Relaxed structures: P4132 Mo3Al2C(110) on Fm-3m Au(110)

1 cell of Mo3Al2C(110) on 6 of Au(110), with [001] along [1-1-1]; the film is strained by +4.0% and +4.0% in the plane and −2.7% along its normal. The learned potential PET-MAD placed the film on the substrate, for up to three pairs of terminations. DFT then relaxed up to 6 Å on each side of the interface, with the rest of the substrate held and the rest of the film rigid, and the same atoms of each slab alone.

The interface (24 Al, 48 Au, 12 C and 36 Mo atoms), relaxed in r2SCAN+rVV10:
120
Lattice="5.8147 4.1116 0 -5.8147 8.2232 0 0 0 38.4" pbc="T T F"
Au -1.448 2.052 6.85
Au 1.46 2.052 6.85
Au -4.355 6.164 6.85
Au -1.448 6.164 6.85
Au 1.46 6.164 6.85
Au -1.448 10.275 6.85
Au -2.903 4.108 8.109
Au 0.005 4.108 8.109
Au 2.912 4.108 8.109
Au -5.81 8.22 8.109
Au -2.903 8.219 8.109
Au 0.005 8.22 8.109
Au -1.45 2.054 9.693
Au 1.458 2.054 9.693
Au -4.357 6.166 9.693
Au -1.45 6.166 9.693
Au 1.458 6.166 9.693
Au -1.45 10.278 9.693
Au 0.002 0.001 11.107
Au -2.906 4.112 11.107
Au 0.002 4.112 11.107
Au 2.909 4.112 11.107
Au -2.906 8.224 11.107
Au 0.001 8.224 11.107
Au 1.49 2.058 12.497
Au -1.477 6.128 12.489
Au -1.359 2.062 12.566
Au 1.407 6.168 12.566
Au 1.371 10.241 12.599
Au -1.441 10.372 12.735
Au -2.923 8.175 13.87
Au 0.098 4.066 14.026
Au 3.053 4.351 14.041
Au 2.86 8.068 13.974
Au -0.121 8.169 14.084
Au -5.76 8.222 14.274
Au 1.948 2.211 15.195
Au -1.605 5.97 15.23
Au 1.33 10.034 15.473
Au -1.441 2.124 15.625
Au 1.484 6.249 15.601
Au -1.277 10.098 16.303
Au -3.151 7.967 16.626
Au -0.001 4.226 16.898
Au 2.889 4.045 17.232
Au -2.891 4.472 17.314
Au 0.682 1.375 17.384
Au -0.582 7.271 17.355
Al 0.648 9.36 18.038
Al -0.636 11.73 18.121
Mo -1.603 2.31 18.504
Mo 1.643 6.195 18.489
Mo -2.481 9.699 19.039
Al 1.162 3.463 19.125
Al -1.09 5.066 19.132
Mo -3.156 7.057 19.178
Al -0.552 7.658 19.821
Al 0.66 0.914 19.851
C 2.936 6.273 20.202
Mo 3.713 4.212 20.331
Mo 2.17 8.338 20.283
Mo 0.089 10.49 20.485
Mo -1.016 2.89 20.933
Mo 1.06 5.611 20.939
C -3.631 6.27 21.038
C -2.103 10.293 20.954
Mo -3.012 8.326 21.491
Mo 1.73 2.774 21.758
Mo -1.681 5.692 21.767
Al -0.052 0.468 22.242
C 0.036 4.248 22.213
Al 0.095 8.052 22.244
Al 3.293 5.037 22.811
Al 2.564 7.55 22.814
Mo -4.331 6.394 23.047
Mo -1.434 10.358 22.978
Mo -0.52 2.867 23.708
Mo 0.51 5.667 23.71
Al -1.846 7.574 23.895
Al -3.947 9.162 23.891
Al 2.232 3.43 24.516
Al -2.219 5.081 24.513
C 0.007 10.435 24.59
Mo 5.057 4.263 24.935
Mo 0.774 8.38 24.923
Mo 2.907 6.291 25.282
C -0.732 2.222 25.716
C 0.745 6.317 25.719
Mo -4.047 6.933 25.712
Mo -1.748 9.807 25.717
Mo 0.025 4.268 26.148
Mo 1.228 1.562 26.502
Mo -1.207 6.95 26.501
Al 2.984 3.942 26.898
Al -2.965 4.58 26.899
C -2.895 8.371 26.862
Al 0.41 9.2 27.544
Al -0.393 11.644 27.548
Mo -1.451 2.303 27.735
Mo 1.469 6.216 27.746
Mo -3.445 7.018 28.425
Mo -2.38 9.742 28.428
Al 1.06 3.465 28.499
Al -1.037 5.044 28.497
Al 0.67 0.976 29.145
Al -0.649 7.536 29.141
C 2.916 6.317 29.381
Mo 3.662 4.249 29.61
Mo 2.168 8.383 29.606
Mo -0.015 10.399 30.065
Mo -1.135 2.781 30.393
Mo 1.155 5.722 30.396
C -3.633 6.233 30.489
C -2.165 10.517 30.503
Mo -2.868 8.377 30.68
Mo 1.636 2.796 30.874
Mo -1.612 5.714 30.869
C 0.002 4.255 31.211
Al 0.027 0.576 31.538
Al -0.007 7.926 31.534

The strained slab of P4132 Mo3Al2C(110) alone (24 Al, 12 C and 36 Mo atoms), relaxed in r2SCAN+rVV10:
72
Lattice="5.8147 4.1116 0 -5.8147 8.2232 0 0 0 26.88" pbc="T T F"
Al -0.849 11.636 6.747
Al 0.614 9.3 6.827
Mo 4.178 6.224 7.13
Mo 1.624 6.297 7.147
Al 1.215 3.448 7.665
Al -1.172 4.944 7.671
Mo -3.257 6.954 7.831
Mo -2.511 9.702 7.783
Al 0.661 0.87 8.261
Al -0.661 7.514 8.269
C 2.927 6.229 8.808
Mo 2.083 8.265 8.923
Mo 3.732 4.199 8.989
Mo 0.095 10.527 9.232
Mo -1.017 2.887 9.476
Mo 1.035 5.517 9.492
C -2.121 10.257 9.628
C -3.617 6.212 9.659
Mo -3.062 8.274 10.1
Mo 1.697 2.752 10.375
Mo -1.676 5.628 10.4
Al -0.035 0.496 10.792
C 0.024 4.204 10.824
Al 0.039 7.963 10.79
Al 3.288 5.006 11.436
Al 2.529 7.521 11.433
Mo -1.452 10.283 11.619
Mo -4.328 6.315 11.663
Mo -0.535 2.833 12.322
Mo 0.495 5.632 12.324
Al -1.86 7.539 12.508
Al -3.962 9.128 12.505
Al 2.217 3.396 13.13
Al -2.234 5.046 13.127
C -0.008 10.401 13.203
Mo 5.042 4.228 13.549
Mo 0.759 8.346 13.537
Mo 2.892 6.257 13.896
C -0.746 2.188 14.33
C 0.73 6.283 14.333
Mo -4.062 6.899 14.326
Mo -1.763 9.772 14.331
Mo 0.01 4.234 14.762
Mo 1.213 1.527 15.116
Mo -1.222 6.915 15.115
Al 2.969 3.908 15.512
Al -2.98 4.546 15.513
C -2.91 8.336 15.475
Al 0.395 9.165 16.158
Al -0.408 11.61 16.162
Mo -1.466 2.269 16.349
Mo 1.454 6.181 16.36
Mo -3.46 6.984 17.039
Mo -2.395 9.708 17.041
Al 1.045 3.43 17.113
Al -1.052 5.009 17.111
Al 0.655 0.942 17.759
Al -0.664 7.502 17.755
C 2.901 6.283 17.995
Mo 3.647 4.215 18.224
Mo 2.153 8.349 18.22
Mo -0.03 10.365 18.679
Mo -1.15 2.746 19.007
Mo 1.14 5.688 19.01
C -3.648 6.199 19.103
C -2.18 10.482 19.117
Mo -2.883 8.342 19.294
Mo 1.621 2.761 19.488
Mo -1.627 5.68 19.483
C -0.012 4.221 19.825
Al -0.022 7.892 20.148
Al 0.012 0.542 20.152

The interface (24 Al, 48 Au, 12 C and 36 Mo atoms), relaxed in r2SCAN+rVV10:
120
Lattice="5.8147 4.1116 0 -5.8147 8.2232 0 0 0 38.4" pbc="T T F"
Au -1.448 2.052 6.897
Au 1.46 2.052 6.897
Au -4.355 6.164 6.897
Au -1.448 6.164 6.897
Au 1.46 6.164 6.897
Au -1.448 10.275 6.897
Au -2.903 4.108 8.156
Au 0.005 4.108 8.156
Au 2.912 4.108 8.156
Au -5.81 8.22 8.156
Au -2.903 8.219 8.156
Au 0.005 8.22 8.156
Au -1.45 2.054 9.74
Au 1.458 2.054 9.74
Au -4.357 6.166 9.74
Au -1.45 6.166 9.74
Au 1.458 6.166 9.74
Au -1.45 10.278 9.74
Au 0.002 0.001 11.154
Au -2.906 4.112 11.154
Au 0.002 4.112 11.154
Au 2.909 4.112 11.154
Au -2.906 8.224 11.154
Au 0.001 8.224 11.154
Au 1.452 1.992 12.572
Au -1.354 6.097 12.637
Au -4.318 6.214 12.633
Au 4.258 6.181 12.603
Au -1.401 10.299 12.627
Au 1.449 6.201 12.662
Au -2.654 8.183 13.939
Au 2.816 4.059 13.95
Au 5.678 4.153 14.034
Au 0.153 8.275 14.025
Au -0.11 3.86 14.08
Au -2.837 4.585 14.417
Au 1.707 1.784 15.352
Au 3.857 6.341 15.472
Au 1.032 5.745 15.572
Au -4.224 6.697 15.646
Au -1.163 10.048 15.967
Au -1.374 7.102 16.212
Au 1.198 8.264 16.629
Au 2.802 3.915 16.691
Au -0.225 0.422 16.825
Au 0.078 3.176 17.268
Au -2.096 4.821 17.391
Au -3.365 8.557 17.63
Mo 3.073 6.131 18.249
Al -0.766 8.659 18.313
Mo 0.394 6.115 18.365
Al -1.394 11.296 18.435
Al 1.823 3.578 19.02
Al 1.838 8.432 19.069
Mo 0.229 1.181 19.57
Mo -2.298 6.62 19.635
C -3.948 7.982 19.73
Mo -1.118 3.84 19.833
C 4.048 5.85 20.119
Mo 0.529 10.544 20.104
C -0.264 5.839 20.25
Mo -2.647 9.569 20.156
Mo 1.964 5.977 20.671
Mo -0.274 7.897 20.996
Mo 4.073 3.908 21.102
Al 1.237 3.037 21.439
C -1.033 9.985 21.419
Al -3.283 4.727 21.465
Al -2.886 7.215 22.089
Al -5.001 8.765 22.069
Mo -1.538 2.485 22.205
Mo -0.431 5.192 22.243
Mo 0.436 10.132 22.903
Mo -2.531 10.005 22.955
Al 2.28 4.671 23.123
Al 1.479 7.182 23.12
Al 4.741 4.171 23.729
Al -1.001 7.647 23.726
C -1.026 3.85 23.802
Mo 0.653 2.446 24.148
Mo -2.708 5.258 24.136
Mo -3.966 7.966 24.495
Mo 0.136 5.306 24.925
Mo 3.611 6.516 24.929
C -3.2 10.003 24.929
C 1.153 10.03 24.931
Mo -1.02 10.035 25.361
Mo 2.645 3.847 25.715
Mo 1.098 7.979 25.714
Al -0.35 0.567 26.124
C 1.874 5.913 26.072
Al -1.713 7.14 26.126
Al 0.028 3.067 26.701
Al -2.105 4.645 26.703
Mo -4.5 6.598 26.964
Mo -3.382 9.335 26.954
Mo 0.413 5.856 27.619
Mo 3.336 5.948 27.623
Al -0.629 8.768 27.752
Al -1.446 11.284 27.752
Al 1.887 3.454 28.456
C -3.94 7.966 28.518
Al 1.856 8.364 28.457
Mo 0.152 1.132 28.781
Mo -2.219 6.58 28.781
Mo -1.046 3.854 29.071
C -0.291 5.869 29.598
C 4.044 5.945 29.604
Mo -2.904 9.292 29.841
Mo 0.833 10.748 29.842
Mo 1.873 5.917 30.041
Mo 4.041 3.806 30.185
Mo -0.297 8.016 30.184
C -1.036 10.021 30.3
Al 1.324 3.246 31.016
Al 2.422 8.575 31.016
Mo -1.254 2.551 31.369
Mo -0.814 5.164 31.366
Al 0.697 0.631 31.459
Al -2.769 7.077 31.455

The strained slab of P4132 Mo3Al2C(110) alone (24 Al, 12 C and 36 Mo atoms), relaxed in r2SCAN+rVV10:
72
Lattice="5.8147 4.1116 0 -5.8147 8.2232 0 0 0 26.88" pbc="T T F"
Al 4.327 3.206 6.948
Al -0.59 8.554 6.927
Mo 3.118 5.664 7.037
Mo 0.502 6.09 6.986
Al 1.609 3.414 7.268
Al 2.087 8.304 7.3
C -3.908 7.907 7.984
Mo 0.298 1.069 8.19
Mo -2.277 6.551 8.196
Mo -1.084 3.796 8.327
Mo -2.654 9.438 8.528
Mo 0.605 10.527 8.521
C -0.221 5.821 8.767
C 4.112 5.832 8.764
Mo 1.969 5.924 9.286
Mo 4.066 3.818 9.603
Mo -0.287 7.907 9.586
Al 1.317 2.968 9.874
Al 2.47 8.777 9.87
C -1.011 9.97 9.851
Al -2.877 7.128 10.6
Al -4.969 8.727 10.606
Mo -1.53 2.486 10.729
Mo -0.447 5.121 10.721
Mo -2.47 9.88 11.421
Mo 0.454 10.073 11.413
Al 2.282 4.591 11.639
Al 1.501 7.16 11.643
Al 4.762 4.13 12.239
Al -0.981 7.606 12.236
C -1.006 3.809 12.312
Mo -2.687 5.217 12.646
Mo 0.673 2.405 12.658
Mo -3.946 7.925 13.005
Mo 0.156 5.265 13.435
Mo 3.632 6.476 13.439
C -3.18 9.962 13.438
C 1.173 9.989 13.441
Mo -0.999 9.994 13.87
Mo 2.665 3.806 14.224
Mo 1.119 7.938 14.224
Al -0.33 0.526 14.634
C 1.894 5.872 14.582
Al -1.692 7.099 14.636
Al 0.049 3.026 15.211
Al -2.085 4.604 15.212
Mo -4.48 6.557 15.474
Mo -3.362 9.295 15.464
Mo 0.434 5.815 16.129
Mo 3.356 5.907 16.133
Al -0.608 8.727 16.262
Al -1.426 11.243 16.262
Al 1.908 3.413 16.966
C -3.919 7.925 17.027
Al 1.876 8.323 16.967
Mo 0.173 1.091 17.291
Mo -2.198 6.539 17.291
Mo -1.025 3.813 17.581
C -0.271 5.828 18.108
C 4.064 5.904 18.114
Mo -2.884 9.252 18.351
Mo 0.854 10.707 18.352
Mo 1.894 5.876 18.551
Mo 4.062 3.765 18.695
Mo -0.276 7.975 18.694
C -1.016 9.98 18.81
Al 1.345 3.205 19.526
Al 2.443 8.534 19.526
Mo -1.234 2.51 19.88
Mo -0.793 5.123 19.876
Al 0.718 0.59 19.968
Al -2.748 7.036 19.965

The interface (24 Al, 48 Au, 12 C and 36 Mo atoms), relaxed in r2SCAN+rVV10:
120
Lattice="5.8147 4.1116 0 -5.8147 8.2232 0 0 0 38.4" pbc="T T F"
Au -1.448 2.052 6.774
Au 1.46 2.052 6.774
Au -4.355 6.164 6.774
Au -1.448 6.164 6.774
Au 1.46 6.164 6.774
Au -1.448 10.275 6.774
Au -2.903 4.108 8.033
Au 0.005 4.108 8.033
Au 2.912 4.108 8.033
Au -5.81 8.22 8.033
Au -2.903 8.219 8.033
Au 0.005 8.22 8.033
Au -1.45 2.054 9.617
Au 1.458 2.054 9.617
Au -4.357 6.166 9.617
Au -1.45 6.166 9.617
Au 1.458 6.166 9.617
Au -1.45 10.278 9.617
Au 0.002 0.001 11.031
Au -2.906 4.112 11.031
Au 0.002 4.112 11.031
Au 2.909 4.112 11.031
Au -2.906 8.224 11.031
Au 0.001 8.224 11.031
Au 1.456 10.237 12.435
Au 1.437 2.111 12.47
Au -1.429 6.095 12.516
Au 1.492 6.107 12.511
Au -1.477 10.282 12.465
Au -1.463 2.095 12.566
Au 5.752 4.141 13.837
Au -2.937 8.184 13.847
Au 0.048 8.098 13.912
Au -2.843 4.071 14.034
Au -0.002 4.082 14.111
Au 2.96 4.117 14.085
Au 1.389 10.297 15.22
Au 1.466 1.917 15.291
Au -1.397 10.015 15.278
Au 1.481 6.13 15.398
Au -1.626 6.317 15.446
Au -1.464 2.27 16.024
Au 0.019 12.185 16.608
Au 2.387 8.403 16.826
Au 3.084 3.358 17.04
Au -0.707 8.27 17.309
Al 0.617 2.964 17.417
Au -0.156 5.433 17.526
Al 2.422 5.616 17.825
Au -3.416 8.689 17.902
Mo 0.673 10.418 18.687
Mo -1.69 3.374 18.842
C -3.428 4.872 18.93
Mo 4.893 4.71 19.031
Mo -2.238 6.456 19.182
Mo 1.06 7.506 19.286
C -1.323 10.912 19.282
C 0.317 2.709 19.37
Mo 2.434 2.956 19.739
Mo -1.284 9.003 20.115
Mo 0.077 4.812 20.255
Al -4.09 8.222 20.313
C -0.59 6.878 20.448
Al 2.849 5.667 20.454
Al -2.45 4.048 21.2
Al 1.316 9.836 21.154
Mo -0.047 2.051 21.311
Mo -0.896 11.633 21.294
Mo -2.05 6.829 21.993
Mo 0.903 7.027 21.975
Al 1.927 4.02 22.195
Al -3.08 9.757 22.151
Al -0.534 4.508 22.844
Al -0.611 9.28 22.811
C 5.186 4.829 22.9
Mo 3.553 6.277 23.296
Mo -4.699 7.563 23.251
Mo 2.296 8.95 23.574
Mo 0.584 2.179 24.004
Mo 4.059 3.389 24.008
C -2.753 6.876 24.008
C 1.601 6.903 24.011
Mo -0.572 6.907 24.44
Mo 1.546 4.852 24.793
Mo -2.722 8.943 24.794
C 2.321 2.785 25.151
Al -1.265 4.013 25.205
Al 0.098 9.775 25.203
Al 4.171 5.637 25.827
Al -5.357 8.158 25.829
Mo -2.973 6.239 26.014
Mo 1.805 7.554 26.023
Mo 0.862 2.713 26.71
Mo 3.821 2.802 26.666
Al -0.176 5.649 26.865
Al -0.993 8.155 26.908
Al 2.307 5.22 27.546
Al -3.487 8.587 27.56
C 2.362 8.928 27.568
Mo -1.787 3.409 27.915
Mo 0.648 10.306 27.907
Mo 5.069 4.784 28.236
C 0.215 2.639 28.687
C -1.288 10.93 28.666
Mo -2.362 6.225 28.761
Mo 1.229 7.535 28.79
Mo 2.42 2.94 29.061
Mo 0.204 4.796 29.332
Mo -1.377 8.88 29.534
C -0.528 6.81 29.743
Al 3.023 5.559 30.087
Al -4.152 8.106 30.072
Mo -0.114 2.043 30.53
Mo -0.891 11.592 30.518
Al -2.284 4.04 30.666
Al 1.208 9.658 30.7
Mo -1.986 6.792 31.146
Mo 0.916 6.924 31.181
Al -3.061 10.03 31.466
Al 1.359 4.118 31.604

The strained slab of P4132 Mo3Al2C(110) alone (24 Al, 12 C and 36 Mo atoms), relaxed in r2SCAN+rVV10:
72
Lattice="5.8147 4.1116 0 -5.8147 8.2232 0 0 0 28" pbc="T T F"
Al 0.531 3.648 6.966
Al 2.43 5.316 7.545
C 2.282 8.95 7.635
Mo -1.758 3.348 8.215
Mo 0.642 10.226 8.197
Mo 4.953 4.615 8.522
C -1.381 10.785 8.595
C 0.285 2.678 8.685
Mo -2.456 5.976 8.91
Mo 1.335 7.624 8.851
Mo 2.414 2.896 9.098
Al -3.987 8.16 9.444
Mo 0.062 4.808 9.6
C -0.569 6.829 9.633
Mo -1.189 8.864 9.585
Al 2.93 5.598 10.001
Mo -0.099 2.032 10.65
Mo 4.776 3.398 10.722
Al -2.464 3.963 10.677
Al 1.284 9.802 10.654
Mo -2.027 6.702 11.411
Mo 0.862 6.973 11.405
Al -3.133 9.616 11.5
Al 1.933 3.889 11.597
Al -0.654 9.199 12.245
Al -0.51 4.441 12.255
C 5.256 4.755 12.296
Mo 3.543 6.154 12.686
Mo -4.694 7.452 12.717
Mo 2.298 8.864 13.002
Mo 0.586 2.093 13.432
Mo 4.061 3.303 13.437
C -2.751 6.79 13.436
C 1.603 6.817 13.439
Mo -0.57 6.821 13.868
Mo 1.548 4.766 14.221
Mo -2.72 8.857 14.222
C 2.323 2.699 14.579
Al -1.263 3.927 14.633
Al 0.1 9.688 14.632
Al 4.173 5.55 15.255
Al -5.355 8.072 15.257
Mo -2.971 6.153 15.442
Mo 1.807 7.467 15.451
Mo 0.863 2.627 16.139
Mo 3.823 2.715 16.094
Al -0.174 5.562 16.294
Al -0.991 8.069 16.337
Al 2.309 5.134 16.974
Al -3.485 8.501 16.989
C 2.364 8.841 16.996
Mo -1.785 3.323 17.344
Mo 0.65 10.219 17.335
Mo 5.071 4.698 17.664
C 0.217 2.552 18.116
C -1.286 10.844 18.094
Mo -2.36 6.138 18.189
Mo 1.231 7.449 18.218
Mo 2.422 2.854 18.489
Mo 0.206 4.71 18.761
Mo -1.375 8.794 18.962
C -0.526 6.723 19.172
Al 3.025 5.473 19.515
Al -4.15 8.02 19.5
Mo -0.889 11.505 19.946
Mo -0.112 1.956 19.958
Al -2.282 3.954 20.095
Al 1.21 9.572 20.128
Mo -1.984 6.706 20.574
Mo 0.918 6.838 20.609
Al -3.059 9.943 20.895
Al 1.361 4.032 21.032
